K2GeI6 (I4/m)

K2GeI6 was modelled from K2GeCl6 (I4/m; itself a constructed crystal) by replacing Cl by I.

Method
We optimised the atoms and lattice with plane-wave r2SCAN in VASP, keeping the symmetry. We then ran the hybrid HSE06 (VASP) on the result. For comparison we relaxed it with PBEsol (GPAW).

Computing times, on virtual CPUs of a shared Intel Xeon server
Method | k-points | One run
r2SCAN (VASP) | 5×5×5 | not given
r2SCAN (GPAW) | 5×5×5 | 6.5 min on 8 CPUs
PBEsol (GPAW) | 5×5×5 | 5.5 min on 2 CPUs
revTPSS (VASP) | 5×5×5 | not given
MS-B86bl (VASP) | 5×5×5 | not given
TPSSh (VASP) | 3×3×3 | not given
HSE06 (VASP) | 3×3×3 | not given
One run is the wall time to compute the 9-atom cell from scratch, at fixed geometry with those k-points, plus any analysis of its bands, orbitals and charges, which differs between methods.

A machine-learned potential finds that this structure, once disturbed, distorts and gains at least 36 meV per atom. Spin-orbit coupling is left out of the properties listed below, though the crystal holds I. The formation energy's elemental references include the I2 molecule.

Structure
The crystal is tetragonal (I4/m). Its primitive cell in POSCAR format:
K2GeI6
1.0
-3.8131 3.8131 6.1427
3.8131 -3.8131 6.1427
3.8131 3.8131 -6.1427
I K Ge
6 2 1
Direct
0.2295 0.2295 0
0.7705 0.7705 0
0.3034 0.1965 0.4998
0.6966 0.8035 0.5002
0.1965 0.6966 0.8931
0.8035 0.3034 0.1069
0.75 0.25 0.5
0.25 0.75 0.5
0 0 0

K has 8 I at 3.73 to 3.82 Å; Ge has 6 I at 2.76 to 2.82 Å.

Properties
Property | r2SCAN | HSE06 | PBEsol
Band gap (eV) | 0.51 | 0.88 | 0.32
Formation energy (eV/atom) | −0.996 | n/a | −0.963
Volume per atom (Å³) | 39.69 | n/a | 37.17
Harmonic-mean electron mass (m_e) | 0.339 | n/a | 0.178
Highest TO phonon at Γ (cm⁻¹) | n/a | n/a | 173

In r2SCAN the gap is nearly direct; the valence edge is mainly I p; the conduction edge is mainly I p and Ge s. MS-B86bl in the program VASP disagrees on the volume per atom, giving 45.32 Å³. Local-orbital PBEsol+D3 in the program SIESTA disagrees on the formation energy, giving −1.276 eV/atom.

Stability
At 0 K, PBEsol finds it unstable against strain.